Relaxed point defects in GaZn2NO2 (Cmc21)

Each is one defect in a periodic cell, named by the atoms that it adds and removes. Nearby atoms may have rearranged, and its site needn't be the most stable one. Unless it was free, the lattice is the bulk crystal's, which may come from another functional.

O in place of one Zn atom (Ga12N12O25Zn23, charge +2), loosely relaxed in r2SCAN:
72
Lattice="-9.6126 0 0 -4.8063 -8.3797 0 0 0 10.4171" pbc="T T T"
Ga -9.611 -3.759 0.003
Zn -8.038 -0.885 0.048
Zn -4.797 -0.898 0.043
Zn -1.543 -0.858 0.039
Ga -6.649 -3.647 0.106
Ga -2.942 -3.626 0.107
N -9.616 -3.798 1.909
N -6.408 -3.79 1.941
N -3.208 -3.781 1.936
O -11.219 -6.457 2.003
O -8.022 -6.458 2.005
O -8.007 -0.931 2.006
O -4.809 -0.914 2.006
O -1.602 -0.921 1.999
O -4.812 -6.436 2.185
Zn -12.827 -7.456 2.608
Zn -9.622 -7.45 2.639
Zn -6.414 -7.45 2.615
Ga -11.199 -4.644 2.609
Ga -8.035 -4.642 2.608
Ga -4.808 -4.619 2.629
Zn -9.615 -1.931 2.602
Zn -6.403 -1.899 2.62
Zn -3.21 -1.887 2.615
N -11.211 -4.586 4.517
N -8.011 -4.586 4.515
O -12.794 -7.487 4.599
O -9.613 -7.471 4.608
O -6.427 -7.483 4.604
N -4.804 -4.57 4.555
O -9.608 -1.931 4.612
O -6.404 -1.926 4.624
O -3.199 -1.922 4.617
Zn -4.8 -6.499 5.078
Zn -11.208 -6.461 5.183
Zn -8.015 -6.46 5.18
Ga -9.611 -3.762 5.196
Ga -6.427 -3.753 5.173
Ga -3.183 -3.748 5.169
Zn -8.014 -0.933 5.249
Zn -1.586 -0.933 5.246
Zn -4.802 -0.922 5.25
N -9.614 -3.795 7.118
N -6.415 -3.802 7.141
N -3.194 -3.799 7.135
O -11.219 -6.456 7.204
O -8.018 -6.452 7.201
O -4.805 -6.505 7.16
O -8.008 -0.933 7.222
O -4.806 -0.919 7.226
O -1.6 -0.933 7.218
Ga -4.803 -4.681 7.449
Zn -12.812 -7.466 7.835
Zn -6.426 -7.462 7.815
Zn -9.618 -7.448 7.84
Ga -11.198 -4.636 7.774
Ga -8.03 -4.634 7.78
Zn -9.612 -1.933 7.797
Zn -6.404 -1.92 7.785
Zn -3.206 -1.916 7.785
O -6.525 -7.487 9.74
N -11.2 -4.602 9.703
N -8.026 -4.601 9.709
O -12.701 -7.513 9.758
O -9.615 -7.456 9.816
N -4.814 -4.976 9.835
O -6.384 -1.953 9.826
O -9.607 -1.935 9.829
O -3.213 -1.939 9.821
O -4.822 -6.092 10.257
Zn -11.225 -6.465 10.409
Zn -8.009 -6.465 10.414

O in place of one Zn atom (Ga12N12O25Zn23, charge -2), loosely relaxed in r2SCAN:
72
Lattice="-9.6126 0 0 -4.8063 -8.3797 0 0 0 10.4171" pbc="T T T"
Zn -8.04 -0.875 0.023
Zn -4.802 -0.878 0.019
Zn -1.587 -0.913 0.026
O -4.922 -5.521 0.331
N -9.62 -3.816 1.901
N -3.187 -3.789 1.876
N -6.448 -3.746 1.897
O -11.216 -6.449 2.01
O -8.007 -6.44 2.011
O -1.635 -0.967 2.011
O -8.002 -0.947 2.006
O -4.808 -0.892 2.014
Ga -4.825 -4.756 2.305
Zn -9.617 -1.943 2.55
Zn -12.766 -7.495 2.629
Zn -6.474 -7.513 2.633
Zn -9.61 -7.42 2.617
O -4.819 -6.6 2.644
Ga -11.234 -4.606 2.582
Ga -8.002 -4.595 2.587
Zn -3.25 -1.973 2.596
Zn -6.39 -1.937 2.606
N -4.81 -4.517 4.407
N -11.222 -4.576 4.504
N -8.01 -4.579 4.508
O -9.614 -7.464 4.596
O -9.61 -1.939 4.578
O -6.4 -1.915 4.624
O -3.215 -1.925 4.616
O -12.74 -7.516 4.661
O -6.49 -7.523 4.667
Zn -4.81 -6.444 4.91
Zn -11.208 -6.44 5.194
Zn -8.018 -6.439 5.196
Ga -9.614 -3.775 5.181
Ga -6.372 -3.782 5.166
Ga -3.247 -3.789 5.169
Zn -1.599 -0.971 5.247
Zn -8.014 -0.96 5.253
Zn -4.803 -0.917 5.253
O -4.819 -6.471 7.103
N -9.615 -3.792 7.098
N -6.399 -3.799 7.105
N -3.229 -3.809 7.111
O -11.203 -6.442 7.2
O -8.039 -6.44 7.201
O -1.605 -0.964 7.2
O -8.023 -0.945 7.208
O -4.812 -0.883 7.229
Zn -6.395 -7.458 7.802
Zn -12.865 -7.44 7.826
Ga -4.82 -4.694 7.787
Ga -11.222 -4.608 7.779
Ga -8.009 -4.605 7.784
Zn -9.617 -1.939 7.813
Zn -6.411 -1.931 7.803
Zn -3.221 -1.937 7.797
Zn -9.623 -7.421 7.918
O -12.607 -7.569 9.69
O -6.57 -7.609 9.678
N -11.197 -4.571 9.694
N -8.004 -4.567 9.699
N -4.803 -4.442 9.739
O -9.606 -1.949 9.83
O -6.402 -1.884 9.811
O -3.217 -1.91 9.807
O -9.578 -7.403 9.877
Zn -11.267 -6.437 10.381
Zn -7.859 -6.431 10.384
Ga -9.602 -3.791 10.4
Ga -6.453 -3.703 10.406
Ga -3.145 -3.727 10.391

O in place of one Zn atom (Ga12N12O25Zn23, charge +1, atomic moments summing to 0.8 μB), loosely relaxed in r2SCAN:
72
Lattice="-9.6126 0 0 -4.8063 -8.3797 0 0 0 10.4171" pbc="T T T"
Zn -7.995 -6.468 0
Ga -9.615 -3.766 0.009
Zn -4.792 -0.9 0.044
Zn -1.571 -0.89 0.047
Ga -6.609 -3.669 0.093
Ga -3.02 -3.688 0.088
Zn -8.046 -0.885 0.051
N -9.61 -3.802 1.916
N -6.401 -3.8 1.935
N -3.211 -3.801 1.939
O -11.216 -6.46 2.011
O -8.027 -6.459 2.013
O -8.003 -0.934 2.009
O -4.807 -0.918 2.011
O -1.609 -0.937 2.011
O -4.816 -6.459 2.233
Zn -12.834 -7.454 2.615
Zn -9.621 -7.454 2.644
Zn -6.413 -7.458 2.609
Ga -4.806 -4.651 2.624
Ga -11.204 -4.637 2.606
Ga -8.025 -4.64 2.611
Zn -9.615 -1.934 2.601
Zn -6.4 -1.918 2.613
Zn -3.212 -1.921 2.611
N -11.212 -4.582 4.517
N -8.008 -4.58 4.52
O -12.789 -7.487 4.619
O -9.612 -7.469 4.615
O -6.437 -7.489 4.615
N -4.804 -4.561 4.551
O -9.607 -1.933 4.615
O -6.403 -1.923 4.622
O -3.201 -1.923 4.621
Zn -4.809 -6.487 5.075
Zn -11.211 -6.453 5.184
Zn -8.009 -6.454 5.186
Ga -9.611 -3.767 5.199
Ga -6.417 -3.754 5.186
Ga -3.19 -3.754 5.182
Zn -8.012 -0.935 5.248
Zn -1.59 -0.935 5.247
Zn -4.8 -0.923 5.251
N -9.614 -3.795 7.121
N -6.421 -3.792 7.137
N -3.198 -3.797 7.133
O -11.218 -6.451 7.205
O -4.817 -6.494 7.152
O -8.02 -6.448 7.205
O -8.016 -0.933 7.223
O -4.808 -0.913 7.229
O -1.603 -0.934 7.219
Ga -4.811 -4.668 7.536
Zn -12.829 -7.456 7.817
Zn -6.42 -7.461 7.84
Ga -11.204 -4.628 7.784
Ga -8.027 -4.627 7.789
Zn -9.619 -1.935 7.803
Zn -6.41 -1.916 7.79
Zn -3.207 -1.919 7.792
Zn -9.618 -7.441 7.851
O -12.667 -7.528 9.735
O -6.567 -7.538 9.745
N -4.728 -4.808 9.696
N -11.199 -4.599 9.708
N -8.02 -4.598 9.716
O -9.62 -7.458 9.824
O -6.388 -1.951 9.83
O -3.232 -1.967 9.825
O -9.608 -1.939 9.835
O -4.747 -5.976 10.099
Zn -11.222 -6.458 10.416

O in place of one Zn atom (Ga12N12O25Zn23, charge -1, atomic moments summing to 0.8 μB), loosely relaxed in r2SCAN:
72
Lattice="-9.6126 0 0 -4.8063 -8.3797 0 0 0 10.4171" pbc="T T T"
Ga -6.472 -3.715 0.008
Ga -3.134 -3.72 0.012
Zn -8.018 -0.893 0.028
Zn -4.777 -0.873 0.025
Zn -1.564 -0.924 0.04
N -9.607 -3.816 1.902
N -6.397 -3.814 1.897
N -3.21 -3.818 1.903
O -11.218 -6.462 2.013
O -8.025 -6.46 2.009
O -7.989 -0.954 2.011
O -1.61 -0.968 2.02
O -4.8 -0.915 2.012
O -4.826 -6.529 2.482
Zn -12.805 -7.482 2.62
Zn -6.454 -7.496 2.615
Zn -9.623 -7.447 2.631
Ga -4.803 -4.684 2.564
Ga -11.215 -4.627 2.584
Ga -8.005 -4.627 2.587
Zn -6.386 -1.952 2.592
Zn -3.222 -1.96 2.594
Zn -9.602 -1.949 2.579
N -11.215 -4.576 4.503
N -8.005 -4.578 4.503
N -4.804 -4.531 4.512
O -12.769 -7.495 4.643
O -9.615 -7.463 4.608
O -6.465 -7.505 4.64
O -9.598 -1.937 4.599
O -6.398 -1.91 4.608
O -3.205 -1.917 4.609
Zn -4.814 -6.464 5.015
Zn -11.214 -6.441 5.194
Zn -8.011 -6.444 5.194
Ga -9.609 -3.776 5.188
Ga -6.403 -3.754 5.176
Ga -3.206 -3.758 5.185
Zn -1.586 -0.952 5.243
Zn -8.006 -0.94 5.255
Zn -4.796 -0.918 5.254
O -4.826 -6.453 7.126
N -9.618 -3.79 7.108
N -6.428 -3.766 7.1
N -3.208 -3.772 7.113
O -11.221 -6.436 7.206
O -8.032 -6.433 7.201
O -8.019 -0.918 7.217
O -4.806 -0.878 7.231
O -1.589 -0.934 7.198
Ga -4.824 -4.637 7.664
Zn -6.393 -7.443 7.847
Ga -11.223 -4.604 7.787
Ga -8.017 -4.605 7.784
Zn -9.613 -1.931 7.805
Zn -6.411 -1.902 7.798
Zn -3.198 -1.9 7.806
Zn -12.864 -7.427 7.853
Zn -9.621 -7.411 7.899
N -4.761 -4.506 9.641
O -6.673 -7.64 9.701
O -12.696 -7.543 9.744
N -11.205 -4.572 9.706
N -7.999 -4.581 9.706
O -9.593 -1.951 9.828
O -6.372 -1.929 9.823
O -3.219 -1.934 9.822
O -9.644 -7.416 9.858
O -4.884 -5.681 10.326
Zn -7.959 -6.452 10.388
Zn -11.291 -6.44 10.391
Ga -9.604 -3.785 10.402

O in place of one Ga atom (Ga11N12O25Zn24, charge +1, atomic moments summing to 1.6 μB), loosely relaxed in r2SCAN:
72
Lattice="-9.6126 0 0 -4.8063 -8.3797 0 0 0 10.4171" pbc="T T T"
Zn -8.04 -0.918 0.011
Zn -4.823 -0.926 0.04
Zn -1.612 -0.924 0.009
Zn -8.042 -6.535 0.06
Ga -6.377 -3.698 0.076
O -9.297 -3.99 0.226
N -9.399 -3.935 1.669
N -3.166 -3.786 1.879
O -11.159 -6.477 1.997
O -4.772 -6.463 2.009
N -6.326 -3.779 1.961
O -7.959 -0.933 2.002
O -4.78 -0.908 2.015
O -1.566 -0.945 2
O -7.956 -6.511 2.051
Ga -11.195 -4.64 2.487
Zn -9.565 -1.953 2.454
Zn -12.792 -7.465 2.624
Ga -7.845 -4.697 2.62
Ga -4.741 -4.631 2.613
Zn -6.367 -1.92 2.641
Zn -3.183 -1.929 2.588
Zn -9.579 -7.47 2.697
Zn -6.336 -7.497 2.674
N -11.175 -4.562 4.414
N -8.001 -4.596 4.509
N -4.804 -4.592 4.527
O -9.589 -1.957 4.493
O -12.805 -7.466 4.59
O -6.399 -7.464 4.642
O -6.389 -1.939 4.648
O -3.193 -1.925 4.595
O -9.586 -7.468 4.659
Zn -11.206 -6.433 5.14
Zn -4.784 -6.455 5.208
Ga -9.597 -3.761 5.175
Ga -6.409 -3.778 5.235
Ga -3.19 -3.768 5.156
Zn -1.565 -0.955 5.203
Zn -8.013 -0.937 5.206
Zn -7.993 -6.448 5.254
Zn -4.785 -0.943 5.266
N -3.257 -3.78 7.076
N -9.672 -3.747 7.107
O -11.244 -6.44 7.158
O -4.831 -6.444 7.229
N -6.488 -3.796 7.182
O -8.029 -0.898 7.166
O -4.834 -0.899 7.237
O -1.646 -0.879 7.165
O -8.053 -6.387 7.313
Ga -11.266 -4.595 7.718
Zn -12.838 -7.452 7.833
Zn -9.662 -7.432 7.829
Zn -6.431 -7.442 7.849
Ga -4.85 -4.601 7.793
Zn -9.656 -1.888 7.829
Zn -6.448 -1.904 7.789
Zn -3.218 -1.918 7.766
Ga -8.125 -4.544 7.857
N -11.494 -4.745 9.603
N -4.881 -4.578 9.719
O -9.634 -1.643 9.718
O -9.621 -7.465 9.819
O -12.811 -7.431 9.815
O -6.455 -7.405 9.83
O -6.427 -1.922 9.831
O -3.233 -1.908 9.8
N -8.15 -4.541 10.001
Zn -11.21 -6.484 10.401
Zn -4.812 -6.453 10.392
Ga -3.283 -3.72 10.392

O in place of one Ga atom (Ga11N12O25Zn24, charge -1), loosely relaxed in r2SCAN:
72
Lattice="-9.6126 0 0 -4.8063 -8.3797 0 0 0 10.4171" pbc="T T T"
Ga -3.229 -3.74 0.041
Zn -1.522 -0.965 0.019
Zn -7.921 -0.896 0.007
Zn -4.753 -0.942 0.038
Zn -11.088 -6.438 0.057
O -10.175 -3.61 0.296
N -9.841 -3.89 1.722
N -6.447 -3.805 1.867
N -3.294 -3.79 1.948
O -8.07 -6.501 1.997
O -4.844 -6.466 2.005
O -8.047 -0.947 2.006
O -4.831 -0.912 2.022
O -1.644 -0.935 2.013
O -11.266 -6.503 2.073
Ga -8.088 -4.629 2.391
Zn -9.661 -1.992 2.471
Zn -6.432 -1.956 2.548
Zn -12.887 -7.487 2.642
Zn -6.449 -7.459 2.593
Ga -11.362 -4.667 2.621
Ga -4.879 -4.628 2.598
Zn -3.239 -1.935 2.612
Zn -9.651 -7.464 2.691
N -8.06 -4.555 4.366
N -11.232 -4.599 4.521
N -4.811 -4.597 4.521
O -9.621 -1.943 4.515
O -12.825 -7.457 4.621
O -6.421 -7.462 4.574
O -6.402 -1.929 4.566
O -3.216 -1.947 4.632
O -9.64 -7.47 4.663
Zn -8.015 -6.409 5.134
Ga -6.439 -3.778 5.141
Zn -4.828 -6.459 5.212
Ga -9.62 -3.771 5.176
Ga -3.205 -3.786 5.245
Zn -8.019 -0.947 5.187
Zn -1.594 -0.932 5.199
Zn -11.233 -6.445 5.27
Zn -4.816 -0.949 5.262
O -7.987 -6.449 7.136
N -9.554 -3.756 7.093
N -6.364 -3.781 7.053
O -7.923 -0.859 7.134
O -1.595 -0.894 7.148
O -4.786 -6.461 7.228
N -3.131 -3.806 7.182
O -4.771 -0.901 7.229
O -11.18 -6.382 7.313
Zn -9.565 -7.424 7.839
Ga -7.955 -4.597 7.824
Ga -4.782 -4.605 7.799
Zn -9.547 -1.903 7.794
Zn -6.392 -1.932 7.78
Zn -3.159 -1.914 7.798
Zn -12.797 -7.451 7.907
Zn -6.41 -7.456 7.878
Ga -11.088 -4.531 7.924
O -9.517 -1.371 9.588
N -7.871 -4.654 9.657
N -4.744 -4.587 9.712
O -9.578 -7.497 9.817
O -6.419 -7.456 9.843
O -6.334 -1.918 9.801
O -3.161 -1.932 9.831
O -12.7 -7.348 9.87
N -11.121 -4.52 9.993
Ga -6.407 -3.792 10.347
Zn -4.804 -6.467 10.366
Zn -8.009 -6.406 10.358

O in place of one Ga atom (Ga11N12O25Zn24, charge -3), loosely relaxed in r2SCAN:
72
Lattice="-9.6126 0 0 -4.8063 -8.3797 0 0 0 10.4171" pbc="T T T"
Zn -8.017 -6.375 0.016
Zn -10.97 -6.101 0.036
Zn -4.821 -0.868 0.065
Zn -7.857 -0.739 0.056
N -6.406 -3.819 1.903
N -3.226 -3.808 1.918
O -4.808 -6.478 2.02
O -11.187 -6.442 2.049
O -1.577 -0.957 1.969
O -7.967 -0.884 2.022
O -8.001 -6.498 2.063
N -9.609 -3.839 2.051
O -4.803 -0.899 2.052
Zn -9.573 -1.999 2.467
Zn -6.4 -7.506 2.595
Zn -12.796 -7.412 2.624
Ga -11.19 -4.576 2.599
Ga -8.036 -4.62 2.573
Ga -4.822 -4.636 2.582
Zn -6.404 -1.969 2.566
Zn -3.18 -1.936 2.56
Zn -9.613 -7.43 2.688
N -11.247 -4.626 4.543
N -7.976 -4.647 4.522
N -4.81 -4.643 4.507
O -12.819 -7.491 4.604
O -6.39 -7.529 4.596
O -6.379 -1.968 4.586
O -3.201 -1.951 4.593
O -9.592 -1.947 4.582
O -9.621 -7.498 4.666
Ga -9.596 -3.803 5.136
Zn -11.234 -6.476 5.244
Zn -7.976 -6.492 5.214
Zn -4.809 -6.499 5.24
Ga -6.404 -3.814 5.197
Ga -3.225 -3.798 5.187
Zn -8.002 -0.973 5.226
Zn -4.796 -0.974 5.266
Zn -1.562 -0.992 5.266
N -9.605 -3.858 7.05
N -6.399 -3.822 7.097
N -3.251 -3.815 7.092
O -7.922 -0.934 7.14
O -7.994 -6.54 7.209
O -1.633 -0.976 7.204
O -4.807 -0.924 7.231
O -11.258 -6.497 7.252
O -4.823 -6.522 7.264
Ga -11.232 -4.625 7.722
Ga -8.012 -4.656 7.826
Ga -4.829 -4.654 7.816
Zn -6.419 -1.972 7.812
Zn -3.212 -1.968 7.826
Zn -9.63 -7.45 7.874
Zn -12.885 -7.595 8.028
Zn -6.414 -7.561 7.988
Zn -9.621 -2.119 8.01
O -9.393 -0.837 9.409
N -11.288 -4.333 9.619
N -7.948 -4.645 9.662
N -4.835 -4.611 9.728
O -10.503 -3.124 9.722
O -9.623 -7.426 9.847
O -6.381 -1.91 9.838
O -3.311 -1.896 9.835
O -6.488 -7.494 9.945
O -12.59 -7.151 9.938
Zn -4.822 -6.516 10.372
Ga -6.487 -3.801 10.38
Ga -3.3 -3.733 10.412
Zn -1.447 -1.168 10.366

O in place of one Ga atom (Ga11N12O25Zn24, charge +2, atomic moments summing to 0.7 μB), loosely relaxed in r2SCAN:
72
Lattice="-9.6126 0 0 -4.8063 -8.3797 0 0 0 10.4171" pbc="T T T"
Zn -8.034 -0.922 0.005
Zn -4.825 -0.927 0.034
Zn -1.614 -0.931 0.003
Zn -8.032 -6.576 0.069
Ga -6.339 -3.692 0.083
O -9.273 -3.974 0.23
N -9.381 -3.942 1.63
N -3.177 -3.777 1.878
O -11.155 -6.469 1.992
O -7.958 -6.511 2.045
O -4.77 -6.465 2.008
N -6.331 -3.773 1.96
O -7.966 -0.942 1.995
O -4.788 -0.907 2.005
O -1.575 -0.939 1.989
Ga -11.238 -4.65 2.514
Zn -9.579 -1.919 2.477
Zn -12.79 -7.468 2.625
Ga -7.836 -4.707 2.63
Ga -4.744 -4.638 2.618
Zn -3.192 -1.921 2.59
Zn -9.58 -7.474 2.699
Zn -6.334 -7.494 2.684
Zn -6.367 -1.915 2.651
N -11.179 -4.562 4.424
N -8.007 -4.593 4.509
N -4.804 -4.588 4.528
O -9.596 -1.952 4.49
O -12.806 -7.466 4.587
O -6.402 -7.461 4.646
O -3.195 -1.918 4.594
O -9.588 -7.463 4.655
O -6.396 -1.937 4.65
Zn -11.208 -6.439 5.144
Zn -4.783 -6.454 5.207
Ga -9.601 -3.753 5.175
Ga -6.412 -3.773 5.234
Ga -3.195 -3.753 5.161
Zn -8.016 -0.933 5.216
Zn -1.572 -0.949 5.212
Zn -7.997 -6.448 5.253
Zn -4.791 -0.937 5.265
N -3.254 -3.779 7.078
N -9.673 -3.743 7.107
O -11.243 -6.44 7.16
O -4.829 -6.442 7.228
N -6.483 -3.795 7.183
O -8.037 -0.902 7.177
O -4.835 -0.897 7.236
O -1.638 -0.884 7.178
O -8.05 -6.385 7.319
Ga -11.266 -4.6 7.716
Zn -12.837 -7.448 7.826
Zn -9.66 -7.431 7.822
Zn -6.427 -7.439 7.839
Ga -4.846 -4.603 7.789
Ga -8.121 -4.545 7.833
Zn -9.654 -1.89 7.826
Zn -6.444 -1.901 7.776
Zn -3.222 -1.915 7.759
N -11.474 -4.741 9.607
N -4.87 -4.585 9.715
O -9.632 -1.681 9.73
O -9.618 -7.459 9.818
O -12.81 -7.442 9.813
O -6.441 -7.415 9.827
O -6.43 -1.932 9.824
O -3.234 -1.908 9.796
N -8.179 -4.545 10.022
Zn -11.213 -6.487 10.395
Zn -4.801 -6.454 10.394
Ga -3.27 -3.718 10.388

O in place of one Ga atom (Ga11N12O25Zn24, charge -2, atomic moments summing to 0.8 μB), loosely relaxed in r2SCAN:
72
Lattice="-9.6126 0 0 -4.8063 -8.3797 0 0 0 10.4171" pbc="T T T"
Zn -11.067 -6.297 0.015
Ga -3.329 -3.756 0.023
Zn -1.497 -1.124 0.015
Zn -4.787 -0.912 0.043
Zn -7.896 -0.835 0.04
N -6.406 -3.807 1.891
N -3.231 -3.799 1.932
O -8.017 -6.477 2.038
O -4.813 -6.464 2.012
O -11.199 -6.429 2.028
N -9.629 -3.794 2.028
O -7.974 -0.877 2.02
O -4.796 -0.9 2.027
O -1.598 -0.935 2.013
Ga -8.035 -4.604 2.533
Zn -9.584 -1.95 2.512
Zn -6.402 -1.955 2.55
Zn -6.413 -7.469 2.601
Zn -12.809 -7.41 2.622
Ga -11.207 -4.571 2.598
Ga -4.828 -4.624 2.589
Zn -3.193 -1.935 2.592
Zn -9.618 -7.434 2.661
N -11.23 -4.599 4.538
N -7.993 -4.608 4.489
N -4.803 -4.619 4.513
O -12.812 -7.461 4.601
O -9.621 -7.482 4.64
O -6.398 -7.498 4.593
O -9.591 -1.927 4.594
O -6.379 -1.942 4.572
O -3.201 -1.946 4.619
Zn -11.219 -6.453 5.227
Zn -7.988 -6.458 5.186
Zn -4.814 -6.479 5.224
Ga -9.593 -3.78 5.161
Ga -6.407 -3.788 5.174
Ga -3.212 -3.793 5.212
Zn -1.574 -0.958 5.248
Zn -7.987 -0.942 5.195
Zn -4.799 -0.953 5.253
N -9.589 -3.801 7.088
N -6.391 -3.797 7.078
N -3.216 -3.819 7.131
O -7.929 -0.898 7.133
O -7.996 -6.505 7.183
O -4.822 -6.504 7.245
O -4.795 -0.918 7.221
O -1.619 -0.943 7.193
O -11.226 -6.46 7.25
Zn -9.603 -7.445 7.85
Ga -11.184 -4.599 7.769
Ga -7.988 -4.637 7.83
Ga -4.828 -4.642 7.807
Zn -9.551 -1.991 7.848
Zn -6.406 -1.952 7.798
Zn -3.197 -1.948 7.804
Zn -12.843 -7.515 7.942
Zn -6.425 -7.52 7.962
O -9.47 -1.117 9.498
N -7.937 -4.659 9.66
N -4.837 -4.62 9.716
N -11.301 -4.448 9.727
O -9.612 -7.466 9.824
O -6.361 -1.921 9.819
O -3.24 -1.935 9.824
O -6.475 -7.51 9.918
O -12.674 -7.274 9.886
O -10.465 -3.444 10.175
Zn -4.841 -6.511 10.369
Zn -8.018 -6.394 10.407
Ga -6.48 -3.805 10.37

N in place of one Zn atom (Ga12N13O24Zn23, charge +1), loosely relaxed in r2SCAN:
72
Lattice="-9.6126 0 0 -4.8063 -8.3797 0 0 0 10.4171" pbc="T T T"
Zn -8.059 -0.867 0.039
Zn -4.802 -0.901 0.044
Zn -1.549 -0.865 0.036
Ga -6.684 -3.625 0.125
Ga -2.924 -3.624 0.127
N -9.612 -3.801 1.904
N -6.408 -3.78 1.947
N -3.206 -3.779 1.948
O -11.212 -6.446 2.007
O -8.021 -6.445 2.008
O -8.015 -0.924 2.004
O -4.808 -0.906 2.012
O -1.602 -0.924 2.003
O -4.812 -6.424 2.286
Zn -12.828 -7.445 2.603
Zn -9.618 -7.44 2.637
Zn -6.41 -7.446 2.604
Ga -11.195 -4.634 2.617
Ga -8.03 -4.633 2.619
Ga -4.808 -4.613 2.643
Zn -9.616 -1.935 2.6
Zn -6.41 -1.887 2.614
Zn -3.209 -1.887 2.615
N -11.205 -4.582 4.52
N -8.015 -4.583 4.522
O -12.78 -7.49 4.606
O -9.61 -7.468 4.607
O -6.438 -7.49 4.608
N -4.802 -4.536 4.574
O -9.605 -1.935 4.612
O -6.401 -1.909 4.62
O -3.199 -1.909 4.62
Zn -4.801 -6.492 5.02
Zn -11.208 -6.454 5.184
Zn -8.01 -6.455 5.184
Ga -9.609 -3.767 5.209
Ga -6.438 -3.736 5.168
Ga -3.167 -3.734 5.17
Zn -8.016 -0.931 5.249
Zn -1.58 -0.932 5.249
Zn -4.799 -0.914 5.256
O -4.81 -6.506 7.121
N -9.613 -3.803 7.126
N -6.423 -3.797 7.128
N -3.189 -3.795 7.128
O -11.213 -6.45 7.198
O -8.024 -6.449 7.197
O -8.015 -0.947 7.214
O -4.809 -0.916 7.233
O -1.602 -0.948 7.212
Ga -4.806 -4.679 7.366
Zn -12.817 -7.47 7.826
Zn -6.425 -7.469 7.822
Ga -11.202 -4.637 7.785
Ga -8.024 -4.637 7.787
Zn -9.616 -1.941 7.806
Zn -6.411 -1.921 7.795
Zn -3.21 -1.919 7.797
Zn -9.62 -7.443 7.855
O -12.652 -7.542 9.722
O -6.583 -7.544 9.715
N -11.205 -4.608 9.713
N -8.019 -4.608 9.715
O -9.615 -7.466 9.822
N -4.778 -5.003 9.814
O -9.611 -1.953 9.836
O -6.379 -1.962 9.826
O -3.236 -1.964 9.825
N -4.798 -6.06 10.253
Zn -11.225 -6.482 10.405
Zn -7.999 -6.484 10.407
Ga -9.611 -3.785 10.412

N in place of one Zn atom (Ga12N13O24Zn23, charge +3), loosely relaxed in r2SCAN:
72
Lattice="-9.6126 0 0 -4.8063 -8.3797 0 0 0 10.4171" pbc="T T T"
Ga -3.128 -3.862 0.045
Ga -9.614 -3.775 0.001
Ga -6.484 -3.846 0.043
Zn -11.049 -6.377 0.079
Zn -8.13 -6.376 0.072
Zn -7.982 -1.209 0.135
Zn -1.616 -1.207 0.135
Zn -4.79 -0.987 0.097
N -9.616 -3.78 1.908
N -6.404 -3.81 1.917
N -3.215 -3.816 1.918
O -11.201 -6.472 2.012
O -8.029 -6.469 2.013
O -7.994 -0.903 2.004
O -4.805 -0.927 2.039
O -1.62 -0.901 2.003
O -4.816 -6.455 2.173
Zn -12.843 -7.429 2.642
Ga -11.212 -4.612 2.61
Ga -8.018 -4.61 2.608
Ga -4.811 -4.646 2.619
Zn -3.222 -1.952 2.623
Zn -9.616 -1.921 2.632
Zn -6.392 -1.947 2.624
Zn -9.615 -7.48 2.699
Zn -6.398 -7.432 2.652
N -11.212 -4.587 4.519
N -8.011 -4.585 4.516
N -4.805 -4.55 4.54
O -9.606 -1.929 4.626
O -6.404 -1.935 4.628
O -3.194 -1.937 4.626
O -12.789 -7.492 4.66
O -9.609 -7.485 4.655
O -6.434 -7.494 4.668
Zn -4.805 -6.453 5.014
Zn -11.191 -6.446 5.169
Zn -8.029 -6.443 5.172
Ga -9.61 -3.777 5.191
Ga -6.419 -3.768 5.186
Ga -3.191 -3.77 5.188
Zn -7.998 -0.963 5.237
Zn -1.601 -0.966 5.242
Zn -4.797 -0.952 5.253
O -4.813 -6.438 7.134
N -9.617 -3.788 7.11
N -6.429 -3.796 7.14
N -3.188 -3.801 7.141
O -11.201 -6.451 7.244
O -8.035 -6.443 7.247
O -4.803 -0.923 7.238
O -8.002 -0.906 7.273
O -1.609 -0.906 7.277
Zn -12.821 -7.418 7.53
Zn -6.42 -7.418 7.537
Ga -4.81 -4.615 7.565
Zn -9.617 -7.468 7.838
Ga -11.192 -4.61 7.79
Ga -8.038 -4.602 7.792
Zn -9.613 -1.937 7.753
Zn -6.394 -1.932 7.785
Zn -3.217 -1.936 7.788
N -11.188 -4.611 9.709
N -8.037 -4.598 9.71
O -9.595 -7.521 9.844
O -13.34 -6.898 9.85
O -5.922 -6.897 9.835
N -4.814 -4.896 9.769
O -6.36 -2.023 9.825
O -3.235 -2.036 9.827
O -9.607 -1.914 9.793
N -4.818 -6.224 9.89
